Relaxed structures from a DFT study of SbEt3 adsorbed on bare Cu(111)

They can include metastable forms and reference structures, such as a clean host or a free molecule. Learned potentials proposed many of the starting structures, and made any amorphous part.

A slab (C6Cu108H15Sb), relaxed in r2SCAN+rVV10 with the first 54 atoms held:
130
Lattice="13.0813 0 0 -6.5407 11.3288 0 0 0 30" pbc="T T F"
Cu 2.907 0 5
Cu 7.267 0 5
Cu 11.628 0 5
Cu 0.727 1.259 5
Cu 5.087 1.259 5
Cu 9.448 1.259 5
Cu -1.454 2.518 5
Cu 2.907 2.518 5
Cu 7.267 2.518 5
Cu 0.727 3.776 5
Cu 5.087 3.776 5
Cu 9.448 3.776 5
Cu -1.454 5.035 5
Cu 2.907 5.035 5
Cu 7.267 5.035 5
Cu -3.634 6.294 5
Cu 0.727 6.294 5
Cu 5.087 6.294 5
Cu -1.454 7.553 5
Cu 2.907 7.553 5
Cu 7.267 7.553 5
Cu -3.634 8.811 5
Cu 0.727 8.811 5
Cu 5.087 8.811 5
Cu -5.814 10.07 5
Cu -1.454 10.07 5
Cu 2.907 10.07 5
Cu 1.454 0 7.056
Cu 5.814 0 7.056
Cu 10.174 0 7.056
Cu -0.727 1.259 7.056
Cu 3.634 1.259 7.056
Cu 7.994 1.259 7.056
Cu 1.454 2.518 7.056
Cu 5.814 2.518 7.056
Cu 10.174 2.518 7.056
Cu -0.727 3.776 7.056
Cu 3.634 3.776 7.056
Cu 7.994 3.776 7.056
Cu -2.907 5.035 7.056
Cu 1.454 5.035 7.056
Cu 5.814 5.035 7.056
Cu -0.727 6.294 7.056
Cu 3.634 6.294 7.056
Cu 7.994 6.294 7.056
Cu -2.907 7.553 7.056
Cu 1.454 7.553 7.056
Cu 5.814 7.553 7.056
Cu -5.087 8.811 7.056
Cu -0.727 8.811 7.056
Cu 3.634 8.811 7.056
Cu -2.907 10.07 7.056
Cu 1.454 10.07 7.056
Cu 5.814 10.07 7.056
Cu 2.172 1.243 9.099
Cu 6.531 1.245 9.097
Cu 10.893 1.248 9.1
Cu -0.006 2.504 9.101
Cu 4.351 2.5 9.097
Cu 8.714 2.504 9.097
Cu 2.175 3.762 9.099
Cu 6.534 3.772 9.111
Cu 10.894 3.764 9.1
Cu -0.003 5.021 9.1
Cu 4.361 5.026 9.109
Cu 8.706 5.025 9.11
Cu -2.183 6.281 9.095
Cu 2.173 6.279 9.097
Cu 6.534 6.281 9.081
Cu -0.004 7.54 9.099
Cu 4.361 7.534 9.112
Cu 8.706 7.536 9.111
Cu -2.187 8.797 9.097
Cu 2.174 8.799 9.099
Cu 6.535 8.79 9.11
Cu -4.368 10.058 9.098
Cu -0.008 10.057 9.101
Cu 4.352 10.061 9.096
Cu -2.189 11.313 9.099
Cu 2.17 11.319 9.1
Cu 6.533 11.315 9.099
Cu 0.717 1.239 11.141
Cu 5.076 1.234 11.136
Cu 9.438 1.24 11.142
Cu 2.892 2.494 11.138
Cu 7.261 2.492 11.133
Cu 11.619 2.5 11.14
Cu 5.066 3.743 11.133
Cu 0.72 3.756 11.14
Cu 9.441 3.751 11.139
Cu -1.455 5.013 11.136
Cu 2.892 5.016 11.14
Cu -3.622 6.272 11.129
Cu 0.717 6.275 11.141
Cu -1.457 7.538 11.135
Cu 2.89 7.534 11.135
Cu -3.639 8.8 11.135
Cu 0.717 8.794 11.141
Cu 5.069 8.811 11.131
Cu -1.464 10.051 11.142
Cu 2.892 10.056 11.136
Cu 7.261 10.056 11.142
Cu -3.643 11.311 11.142
Cu 0.714 11.311 11.141
Cu 5.077 11.318 11.136
Cu 7.264 5.016 11.165
Cu 5.074 6.269 11.166
Cu 7.256 7.541 11.165
Sb 6.585 6.271 13.49
H -3.214 6.378 13.54
H 5.053 3.358 13.584
H 4.827 9.055 13.555
H 7.476 3.81 14.155
H 4.013 6.737 14.159
H 8.289 8.262 14.151
C 5.354 3.643 14.599
C 6.669 4.398 14.597
C -3.593 6.496 14.564
C 4.926 7.148 14.594
C 8.183 7.266 14.586
C 4.93 8.664 14.576
H 4.539 4.229 15.029
H 9.389 5.498 14.993
H 5.848 9.082 14.995
H -2.819 7.029 15.123
H 4.088 9.06 15.149
H 5.442 2.716 15.172
H 6.971 4.702 15.604
H 5.044 6.748 15.605
H 7.783 7.368 15.599

A slab (C6Cu108H15Sb), relaxed in r2SCAN+rVV10 with the first 54 atoms held:
130
Lattice="13.0813 0 0 -6.5407 11.3288 0 0 0 30" pbc="T T F"
Cu 2.907 0 5
Cu 7.267 0 5
Cu 11.628 0 5
Cu 0.727 1.259 5
Cu 5.087 1.259 5
Cu 9.448 1.259 5
Cu -1.454 2.518 5
Cu 2.907 2.518 5
Cu 7.267 2.518 5
Cu 0.727 3.776 5
Cu 5.087 3.776 5
Cu 9.448 3.776 5
Cu -1.454 5.035 5
Cu 2.907 5.035 5
Cu 7.267 5.035 5
Cu -3.634 6.294 5
Cu 0.727 6.294 5
Cu 5.087 6.294 5
Cu -1.454 7.553 5
Cu 2.907 7.553 5
Cu 7.267 7.553 5
Cu -3.634 8.811 5
Cu 0.727 8.811 5
Cu 5.087 8.811 5
Cu -5.814 10.07 5
Cu -1.454 10.07 5
Cu 2.907 10.07 5
Cu 1.454 0 7.056
Cu 5.814 0 7.056
Cu 10.174 0 7.056
Cu -0.727 1.259 7.056
Cu 3.634 1.259 7.056
Cu 7.994 1.259 7.056
Cu 1.454 2.518 7.056
Cu 5.814 2.518 7.056
Cu 10.174 2.518 7.056
Cu -0.727 3.776 7.056
Cu 3.634 3.776 7.056
Cu 7.994 3.776 7.056
Cu -2.907 5.035 7.056
Cu 1.454 5.035 7.056
Cu 5.814 5.035 7.056
Cu -0.727 6.294 7.056
Cu 3.634 6.294 7.056
Cu 7.994 6.294 7.056
Cu -2.907 7.553 7.056
Cu 1.454 7.553 7.056
Cu 5.814 7.553 7.056
Cu -5.087 8.811 7.056
Cu -0.727 8.811 7.056
Cu 3.634 8.811 7.056
Cu -2.907 10.07 7.056
Cu 1.454 10.07 7.056
Cu 5.814 10.07 7.056
Cu 2.176 1.244 9.101
Cu 6.54 1.25 9.109
Cu 10.884 1.25 9.111
Cu -0.003 2.504 9.097
Cu 4.352 2.503 9.098
Cu 8.713 2.506 9.08
Cu 2.173 3.763 9.101
Cu 6.539 3.757 9.11
Cu 10.886 3.76 9.11
Cu -0.008 5.02 9.1
Cu 4.353 5.022 9.1
Cu 8.714 5.013 9.111
Cu -2.186 6.28 9.099
Cu 2.171 6.28 9.101
Cu 6.531 6.285 9.095
Cu -0.009 7.537 9.1
Cu 4.349 7.542 9.099
Cu 8.713 7.538 9.098
Cu -2.189 8.795 9.1
Cu 2.17 8.797 9.098
Cu 6.533 8.801 9.099
Cu -4.367 10.056 9.101
Cu -0.01 10.052 9.097
Cu 4.352 10.056 9.097
Cu -2.187 11.313 9.098
Cu 2.172 11.325 9.107
Cu 6.535 11.317 9.098
Cu 0.721 1.239 11.141
Cu 5.069 1.238 11.135
Cu -1.444 2.5 11.134
Cu 2.895 2.498 11.142
Cu 0.72 3.759 11.142
Cu 5.07 3.756 11.139
Cu -1.462 5.019 11.145
Cu 2.896 5.017 11.14
Cu 7.245 5.032 11.128
Cu 0.714 6.274 11.141
Cu 5.069 6.28 11.136
Cu 9.441 6.28 11.137
Cu -1.464 7.533 11.142
Cu 2.893 7.534 11.14
Cu 7.257 7.54 11.135
Cu -3.644 8.791 11.142
Cu 0.713 8.788 11.142
Cu 5.077 8.79 11.137
Cu -1.467 10.047 11.142
Cu 2.896 10.046 11.134
Cu 7.258 10.052 11.14
Cu -3.643 11.308 11.141
Cu 0.707 11.291 11.133
Cu 5.082 11.306 11.13
Cu 9.432 1.239 11.158
Cu 7.253 2.504 11.161
Cu 9.444 3.76 11.166
Sb 8.69 2.363 13.493
H 7.129 5.275 13.509
H 3.811 10.819 13.595
H 6.995 0.395 14.133
H 6.118 1.916 14.113
H 11.227 1.787 14.155
H 9.528 4.83 14.166
C 7.01 1.422 14.507
C 7.392 4.994 14.537
C 10.305 1.412 14.605
C 8.708 4.245 14.589
C 3.71 11.225 14.608
H 6.562 4.405 14.933
H 2.774 10.844 15.021
H 7.451 5.923 15.109
H 4.53 10.812 15.202
H 10.219 1.828 15.612
H 8.979 3.959 15.608
C 7.097 1.493 16.021
H 7.993 1 16.403
H 7.103 2.523 16.382
H 6.235 0.996 16.474

A slab (C6Cu108H15Sb), relaxed in r2SCAN+rVV10 with the first 54 atoms held:
130
Lattice="13.0813 0 0 -6.5407 11.3288 0 0 0 30" pbc="T T F"
Cu 2.907 0 5
Cu 7.267 0 5
Cu 11.628 0 5
Cu 0.727 1.259 5
Cu 5.087 1.259 5
Cu 9.448 1.259 5
Cu -1.454 2.518 5
Cu 2.907 2.518 5
Cu 7.267 2.518 5
Cu 0.727 3.776 5
Cu 5.087 3.776 5
Cu 9.448 3.776 5
Cu -1.454 5.035 5
Cu 2.907 5.035 5
Cu 7.267 5.035 5
Cu -3.634 6.294 5
Cu 0.727 6.294 5
Cu 5.087 6.294 5
Cu -1.454 7.553 5
Cu 2.907 7.553 5
Cu 7.267 7.553 5
Cu -3.634 8.811 5
Cu 0.727 8.811 5
Cu 5.087 8.811 5
Cu -5.814 10.07 5
Cu -1.454 10.07 5
Cu 2.907 10.07 5
Cu 1.454 0 7.056
Cu 5.814 0 7.056
Cu 10.174 0 7.056
Cu -0.727 1.259 7.056
Cu 3.634 1.259 7.056
Cu 7.994 1.259 7.056
Cu 1.454 2.518 7.056
Cu 5.814 2.518 7.056
Cu 10.174 2.518 7.056
Cu -0.727 3.776 7.056
Cu 3.634 3.776 7.056
Cu 7.994 3.776 7.056
Cu -2.907 5.035 7.056
Cu 1.454 5.035 7.056
Cu 5.814 5.035 7.056
Cu -0.727 6.294 7.056
Cu 3.634 6.294 7.056
Cu 7.994 6.294 7.056
Cu -2.907 7.553 7.056
Cu 1.454 7.553 7.056
Cu 5.814 7.553 7.056
Cu -5.087 8.811 7.056
Cu -0.727 8.811 7.056
Cu 3.634 8.811 7.056
Cu -2.907 10.07 7.056
Cu 1.454 10.07 7.056
Cu 5.814 10.07 7.056
Cu 2.171 1.246 9.098
Cu 6.534 1.245 9.1
Cu 10.893 1.242 9.098
Cu -0.005 2.517 9.114
Cu 4.354 2.506 9.099
Cu 8.715 2.503 9.1
Cu 2.165 3.767 9.107
Cu 6.535 3.763 9.1
Cu 10.896 3.761 9.102
Cu -0.009 5.023 9.085
Cu 4.351 5.022 9.102
Cu 8.712 5.02 9.1
Cu -2.186 6.28 9.104
Cu 2.168 6.278 9.104
Cu 6.534 6.28 9.1
Cu -0.004 7.529 9.113
Cu 4.355 7.539 9.098
Cu 8.713 7.54 9.101
Cu -2.189 8.803 9.097
Cu 2.173 8.8 9.098
Cu 6.532 8.798 9.101
Cu -4.372 10.059 9.099
Cu -0.009 10.057 9.099
Cu 4.352 10.056 9.101
Cu -2.189 11.318 9.1
Cu 2.172 11.315 9.101
Cu 6.529 11.315 9.096
Cu 0.712 1.236 11.134
Cu 5.079 1.238 11.139
Cu 9.435 1.238 11.142
Cu 2.902 2.49 11.131
Cu 7.257 2.497 11.14
Cu 11.608 2.49 11.14
Cu 5.082 3.757 11.141
Cu 9.43 3.755 11.143
Cu -1.488 5.013 11.135
Cu 2.915 5.016 11.141
Cu 7.256 5.017 11.142
Cu 5.08 6.278 11.141
Cu 9.427 6.276 11.138
Cu -1.473 7.544 11.13
Cu 2.904 7.546 11.133
Cu 7.254 7.536 11.141
Cu -3.65 8.796 11.138
Cu 0.718 8.796 11.14
Cu 5.077 8.795 11.143
Cu -1.465 10.056 11.137
Cu 2.897 10.054 11.143
Cu 7.254 10.054 11.14
Cu -3.645 11.307 11.138
Cu 0.717 11.308 11.14
Cu 5.074 11.309 11.143
Cu 0.71 3.763 11.166
Cu 0.715 6.278 11.162
H 2.728 2.416 13.545
Sb 0.689 5.022 13.513
H -1.41 7.564 13.552
H -1.928 5.148 14.1
H 3.135 5.92 14.133
H 0.292 2.457 14.209
H 2.002 7.26 14.16
C 2.17 6.245 14.53
C 2.427 2.659 14.572
C 1.002 3.174 14.625
C -1.095 5.672 14.575
C -1.3 7.174 14.572
H 3.147 3.383 14.959
H -0.466 7.708 15.033
H -2.212 7.443 15.112
H 2.528 1.74 15.154
H 0.69 3.418 15.644
H -0.978 5.277 15.588
C 2.096 6.153 16.044
H 2.286 5.14 16.401
H 1.121 6.463 16.424
H 2.845 6.805 16.502

A slab (C6Cu108H15Sb), relaxed in r2SCAN+rVV10 with the first 54 atoms held:
130
Lattice="13.0813 0 0 -6.5407 11.3288 0 0 0 30" pbc="T T F"
Cu 2.907 0 5
Cu 7.267 0 5
Cu 11.628 0 5
Cu 0.727 1.259 5
Cu 5.087 1.259 5
Cu 9.448 1.259 5
Cu -1.454 2.518 5
Cu 2.907 2.518 5
Cu 7.267 2.518 5
Cu 0.727 3.776 5
Cu 5.087 3.776 5
Cu 9.448 3.776 5
Cu -1.454 5.035 5
Cu 2.907 5.035 5
Cu 7.267 5.035 5
Cu -3.634 6.294 5
Cu 0.727 6.294 5
Cu 5.087 6.294 5
Cu -1.454 7.553 5
Cu 2.907 7.553 5
Cu 7.267 7.553 5
Cu -3.634 8.811 5
Cu 0.727 8.811 5
Cu 5.087 8.811 5
Cu -5.814 10.07 5
Cu -1.454 10.07 5
Cu 2.907 10.07 5
Cu 1.454 0 7.056
Cu 5.814 0 7.056
Cu 10.174 0 7.056
Cu -0.727 1.259 7.056
Cu 3.634 1.259 7.056
Cu 7.994 1.259 7.056
Cu 1.454 2.518 7.056
Cu 5.814 2.518 7.056
Cu 10.174 2.518 7.056
Cu -0.727 3.776 7.056
Cu 3.634 3.776 7.056
Cu 7.994 3.776 7.056
Cu -2.907 5.035 7.056
Cu 1.454 5.035 7.056
Cu 5.814 5.035 7.056
Cu -0.727 6.294 7.056
Cu 3.634 6.294 7.056
Cu 7.994 6.294 7.056
Cu -2.907 7.553 7.056
Cu 1.454 7.553 7.056
Cu 5.814 7.553 7.056
Cu -5.087 8.811 7.056
Cu -0.727 8.811 7.056
Cu 3.634 8.811 7.056
Cu -2.907 10.07 7.056
Cu 1.454 10.07 7.056
Cu 5.814 10.07 7.056
Cu 2.169 1.245 9.101
Cu 6.534 1.245 9.097
Cu 10.893 1.25 9.096
Cu 0 2.491 9.119
Cu 4.354 2.506 9.099
Cu 8.713 2.507 9.099
Cu 2.171 3.765 9.1
Cu 6.535 3.764 9.098
Cu 10.895 3.766 9.099
Cu -0.01 5.023 9.097
Cu 4.352 5.023 9.099
Cu 8.711 5.023 9.1
Cu -2.189 6.282 9.102
Cu 2.171 6.283 9.098
Cu 6.53 6.281 9.098
Cu -0.008 7.541 9.1
Cu 4.353 7.537 9.097
Cu 8.71 7.537 9.095
Cu -2.187 8.799 9.098
Cu 2.173 8.796 9.099
Cu 6.537 8.806 9.11
Cu -4.37 10.062 9.101
Cu -0.007 10.059 9.098
Cu 4.352 10.055 9.096
Cu -2.201 11.316 9.114
Cu 2.174 11.315 9.1
Cu 6.538 11.318 9.103
Cu 5.082 1.243 11.136
Cu 9.426 1.245 11.132
Cu 2.907 2.52 11.128
Cu 7.254 2.502 11.139
Cu 11.616 2.505 11.139
Cu 0.713 3.764 11.139
Cu 5.085 3.768 11.133
Cu 9.437 3.759 11.139
Cu -1.465 5.019 11.142
Cu 2.898 5.029 11.133
Cu 7.257 5.02 11.141
Cu 0.717 6.276 11.139
Cu 5.077 6.278 11.142
Cu 9.436 6.272 11.141
Cu -1.462 7.531 11.14
Cu 2.897 7.537 11.141
Cu 7.255 7.532 11.142
Cu -3.638 8.774 11.12
Cu 0.715 8.793 11.139
Cu 5.072 8.79 11.139
Cu 2.889 10.049 11.136
Cu -1.461 10.051 11.136
Cu 0.716 11.311 11.14
Cu 5.055 11.312 11.119
Cu 0.717 1.242 11.193
Cu 7.251 10.044 11.158
Cu -3.645 11.319 11.17
H 11.257 0.418 13.442
H 2.918 3.042 13.458
Sb -5.047 11.31 13.518
H -1.85 10.52 13.699
H -3.844 8.935 13.868
H 5.992 9.714 14.235
H 4.039 1.978 14.302
C 3.111 2.541 14.416
C 11.608 0.337 14.48
C -3.759 9.836 14.483
C 6.239 10.714 14.6
C -2.316 10.267 14.658
H 11.852 1.347 14.816
C 1.94 1.672 14.821
H 1.014 2.248 14.865
H -1.725 9.459 15.097
H 4.218 11.312 15.069
H 3.283 3.333 15.151
H -2.228 11.138 15.311
H -4.246 9.642 15.443
H 6.589 10.63 15.632
H 2.095 1.197 15.795

The free adsorbate (C6H15Sb), relaxed in r2SCAN+rVV10:
22
C6H15Sb
Sb -0.006 -0.003 -1.104
C 2.928 0.246 -0.126
C 1.581 0.933 0.058
H 3.244 0.259 -1.172
H 2.893 -0.798 0.191
H 3.711 0.736 0.458
H 1.635 1.981 -0.244
H 1.259 0.906 1.102
C -1.249 -2.66 -0.095
C 0.018 -1.834 0.076
H -1.4 -2.952 -1.137
H -1.213 -3.578 0.499
H -2.136 -2.106 0.22
H 0.16 -1.531 1.117
H 0.899 -2.406 -0.223
C -1.681 2.412 -0.113
C -1.598 0.903 0.074
H -1.864 2.677 -1.157
H -2.491 2.846 0.48
H -0.756 2.906 0.192
H -1.401 0.64 1.117
H -2.534 0.423 -0.215

A slab (C6Cu108H15Sb), relaxed in rev-vdW-DF2 with the first 54 atoms held:
130
Lattice="13.2553 0 0 -6.6277 11.4794 0 0 0 30.399" pbc="T T F"
Cu 2.946 0 5.066
Cu 7.364 0 5.066
Cu 11.783 0 5.066
Cu 0.737 1.276 5.066
Cu 5.155 1.276 5.066
Cu 9.574 1.276 5.066
Cu -1.473 2.551 5.066
Cu 2.946 2.551 5.066
Cu 7.364 2.551 5.066
Cu 0.737 3.826 5.066
Cu 5.155 3.826 5.066
Cu 9.574 3.826 5.066
Cu -1.473 5.102 5.066
Cu 2.946 5.102 5.066
Cu 7.364 5.102 5.066
Cu -3.682 6.378 5.066
Cu 0.737 6.378 5.066
Cu 5.155 6.378 5.066
Cu -1.473 7.654 5.066
Cu 2.946 7.654 5.066
Cu 7.364 7.654 5.066
Cu -3.682 8.928 5.066
Cu 0.737 8.928 5.066
Cu 5.155 8.928 5.066
Cu -5.891 10.204 5.066
Cu -1.473 10.204 5.066
Cu 2.946 10.204 5.066
Cu 1.473 0 7.15
Cu 5.891 0 7.15
Cu 10.309 0 7.15
Cu -0.737 1.276 7.15
Cu 3.682 1.276 7.15
Cu 8.1 1.276 7.15
Cu 1.473 2.551 7.15
Cu 5.891 2.551 7.15
Cu 10.309 2.551 7.15
Cu -0.737 3.826 7.15
Cu 3.682 3.826 7.15
Cu 8.1 3.826 7.15
Cu -2.946 5.102 7.15
Cu 1.473 5.102 7.15
Cu 5.891 5.102 7.15
Cu -0.737 6.378 7.15
Cu 3.682 6.378 7.15
Cu 8.1 6.378 7.15
Cu -2.946 7.654 7.15
Cu 1.473 7.654 7.15
Cu 5.891 7.654 7.15
Cu -5.155 8.928 7.15
Cu -0.737 8.928 7.15
Cu 3.682 8.928 7.15
Cu -2.946 10.204 7.15
Cu 1.473 10.204 7.15
Cu 5.891 10.204 7.15
Cu 2.198 1.255 9.218
Cu 6.616 1.258 9.217
Cu 11.035 1.261 9.218
Cu -0.009 2.533 9.22
Cu 4.406 2.529 9.214
Cu 8.827 2.533 9.217
Cu 2.201 3.808 9.218
Cu 6.618 3.819 9.229
Cu 11.036 3.811 9.219
Cu -0.006 5.084 9.219
Cu 4.416 5.09 9.227
Cu 8.817 5.087 9.229
Cu -2.214 6.36 9.213
Cu 2.199 6.359 9.217
Cu 6.618 6.36 9.205
Cu -0.007 7.636 9.219
Cu 4.416 7.629 9.23
Cu 8.818 7.632 9.23
Cu -2.219 8.91 9.218
Cu 2.2 8.912 9.218
Cu 6.62 8.902 9.229
Cu -4.428 10.187 9.218
Cu -0.011 10.187 9.22
Cu 4.406 10.191 9.213
Cu -2.221 11.459 9.219
Cu 2.196 11.465 9.219
Cu 6.617 11.461 9.218
Cu 0.721 1.248 11.29
Cu 5.138 1.244 11.287
Cu 9.558 1.249 11.291
Cu 2.926 2.52 11.286
Cu 7.351 2.52 11.286
Cu 11.768 2.526 11.289
Cu 0.724 3.799 11.29
Cu 5.128 3.786 11.274
Cu 9.56 3.795 11.289
Cu -1.48 5.073 11.284
Cu 2.926 5.077 11.289
Cu 7.354 5.074 11.316
Cu 5.135 6.347 11.315
Cu 9.579 6.349 11.272
Cu 0.722 6.351 11.291
Cu -1.482 7.63 11.286
Cu 2.925 7.627 11.287
Cu 7.349 7.634 11.317
Cu -3.694 8.907 11.289
Cu 0.722 8.904 11.29
Cu 5.132 8.921 11.272
Cu -1.489 10.177 11.291
Cu 2.926 10.182 11.286
Cu 7.353 10.181 11.291
Cu -3.697 11.453 11.293
Cu 0.719 11.455 11.29
Cu 5.139 11.461 11.284
Sb 6.632 6.347 13.695
H 4.794 3.601 13.778
H -3.324 6.161 13.751
H 5.157 9.308 13.756
H 7.265 3.794 14.367
H 4.101 7.07 14.363
H 8.513 8.182 14.378
C 5.125 3.841 14.805
C 6.513 4.46 14.813
C 9.564 6.312 14.783
C 8.324 7.19 14.812
C 5.054 7.396 14.805
C 5.203 8.908 14.786
H 9.384 5.316 15.216
H 6.154 9.242 15.226
H 4.368 4.504 15.25
H -2.868 6.781 15.345
H 4.385 9.388 15.347
H 5.117 2.894 15.369
H 6.84 4.734 15.829
H 5.131 6.983 15.824
H 7.928 7.32 15.832

A slab (C6Cu108H15Sb), relaxed in vdW-DF2 with the first 54 atoms held:
130
Lattice="13.7917 0 0 -6.8958 11.9439 0 0 0 31.629" pbc="T T F"
Cu 3.065 0 5.271
Cu 7.662 0 5.271
Cu 12.259 0 5.271
Cu 0.766 1.327 5.271
Cu 5.363 1.327 5.271
Cu 9.961 1.327 5.271
Cu -1.533 2.655 5.271
Cu 3.065 2.655 5.271
Cu 7.662 2.655 5.271
Cu 0.767 3.981 5.271
Cu 5.363 3.981 5.271
Cu 9.961 3.981 5.271
Cu -1.533 5.308 5.271
Cu 3.065 5.308 5.271
Cu 7.662 5.308 5.271
Cu -3.831 6.636 5.271
Cu 0.766 6.636 5.271
Cu 5.363 6.636 5.271
Cu -1.533 7.963 5.271
Cu 3.065 7.963 5.271
Cu 7.662 7.963 5.271
Cu -3.831 9.289 5.271
Cu 0.767 9.289 5.271
Cu 5.363 9.289 5.271
Cu -6.13 10.617 5.271
Cu -1.533 10.617 5.271
Cu 3.065 10.617 5.271
Cu 1.533 0 7.439
Cu 6.13 0 7.439
Cu 10.726 0 7.439
Cu -0.766 1.327 7.439
Cu 3.831 1.327 7.439
Cu 8.428 1.327 7.439
Cu 1.533 2.655 7.439
Cu 6.13 2.655 7.439
Cu 10.726 2.655 7.439
Cu -0.766 3.981 7.439
Cu 3.831 3.981 7.439
Cu 8.428 3.981 7.439
Cu -3.065 5.308 7.439
Cu 1.533 5.308 7.439
Cu 6.13 5.308 7.439
Cu -0.767 6.636 7.439
Cu 3.831 6.636 7.439
Cu 8.428 6.636 7.439
Cu -3.065 7.963 7.439
Cu 1.533 7.963 7.439
Cu 6.13 7.963 7.439
Cu -5.363 9.289 7.439
Cu -0.767 9.289 7.439
Cu 3.831 9.289 7.439
Cu -3.065 10.617 7.439
Cu 1.533 10.617 7.439
Cu 6.13 10.617 7.439
Cu 2.282 1.297 9.59
Cu 6.878 1.298 9.59
Cu 11.474 1.302 9.588
Cu -0.017 2.626 9.589
Cu 4.579 2.621 9.589
Cu 9.176 2.626 9.59
Cu 2.282 3.95 9.589
Cu 6.875 3.951 9.58
Cu 11.476 3.954 9.588
Cu -0.015 5.28 9.588
Cu 4.582 5.274 9.58
Cu 9.177 5.28 9.583
Cu -2.312 6.61 9.58
Cu 2.284 6.606 9.589
Cu 6.89 6.624 9.619
Cu -0.012 7.935 9.588
Cu 4.582 7.933 9.584
Cu 9.158 7.934 9.619
Cu 6.888 9.243 9.618
Cu -2.312 9.26 9.582
Cu 2.283 9.262 9.589
Cu -4.614 10.589 9.585
Cu -0.017 10.588 9.59
Cu 4.581 10.592 9.58
Cu -2.315 11.914 9.59
Cu 2.282 11.916 9.59
Cu 6.876 11.917 9.581
Cu 0.741 1.292 11.749
Cu 0.743 3.938 11.75
Cu 5.337 3.933 11.744
Cu 7.643 5.235 11.725
Cu -1.549 5.261 11.746
Cu 3.033 5.26 11.748
Cu 5.311 6.581 11.722
Cu 9.958 6.574 11.722
Cu -1.552 7.921 11.743
Cu -3.834 9.267 11.728
Cu 5.309 9.257 11.724
Cu 7.642 10.601 11.725
Cu 0.74 11.902 11.75
Cu 5.334 11.905 11.742
Cu 5.338 1.284 11.755
Cu 9.936 1.284 11.753
Cu 3.041 2.611 11.754
Cu 7.636 2.604 11.755
Cu 12.234 2.61 11.752
Cu 9.94 3.931 11.753
Cu 0.741 6.593 11.752
Cu 3.031 7.92 11.753
Cu 0.741 9.246 11.752
Cu -1.551 10.576 11.755
Cu 3.034 10.578 11.753
Cu -3.852 11.908 11.756
Cu 7.636 7.919 11.883
H 5.043 5.783 14.569
H -3.035 6.757 14.564
Sb 7.621 7.907 14.568
H 7.063 11.198 14.575
H 7.449 5.246 15.219
H -3.79 9.093 15.244
H 5.399 9.38 15.224
C 5.393 5.89 15.6
C -3.311 6.988 15.597
C 6.982 10.84 15.605
C 6.916 6.089 15.662
C -4.251 8.201 15.673
C 6.396 9.421 15.666
H 10.026 6.093 16.03
H 4.854 6.727 16.05
H 5.102 4.981 16.136
H -2.383 7.185 16.143
H -5.815 10.889 16.055
H 6.34 11.545 16.143
H 7.266 6.219 16.689
H -4.544 8.424 16.703
H 6.335 9.05 16.692

The free adsorbate (C6H15Sb), relaxed in rev-vdW-DF2:
22
C6H15Sb
Sb 0.839 -0.781 -0.839
C -0.145 0.555 1.875
C 0.956 -0.336 1.314
H -1.141 0.108 1.742
H -0.16 1.543 1.39
H -0.008 0.727 2.955
H 0.974 -1.315 1.817
H 1.95 0.111 1.468
C -1.587 -2.552 0.009
C -1.293 -1.303 -0.817
H -1.309 -2.414 1.065
H -2.658 -2.81 -0.014
H -1.031 -3.426 -0.364
H -1.588 -1.444 -1.868
H -1.84 -0.428 -0.437
C 1.684 2.206 -1.152
C 0.496 1.297 -1.453
H 2.6 1.856 -1.652
H 1.5 3.239 -1.491
H 1.897 2.251 -0.073
H -0.417 1.644 -0.945
H 0.28 1.27 -2.531

The free adsorbate (C6H15Sb), relaxed in vdW-DF2:
22
C6H15Sb
Sb 0.861 -0.796 -0.835
C -0.138 0.566 1.933
C 0.971 -0.334 1.364
H -1.128 0.122 1.803
H -0.15 1.548 1.454
H 0.006 0.73 3.006
H 0.983 -1.306 1.863
H 1.956 0.113 1.516
C -1.626 -2.599 -0.01
C -1.316 -1.333 -0.829
H -1.36 -2.473 1.043
H -2.692 -2.845 -0.049
H -1.076 -3.466 -0.386
H -1.598 -1.468 -1.876
H -1.863 -0.469 -0.447
C 1.707 2.25 -1.193
C 0.511 1.324 -1.477
H 2.613 1.901 -1.696
H 1.511 3.269 -1.542
H 1.925 2.309 -0.124
H -0.391 1.672 -0.97
H 0.294 1.285 -2.548
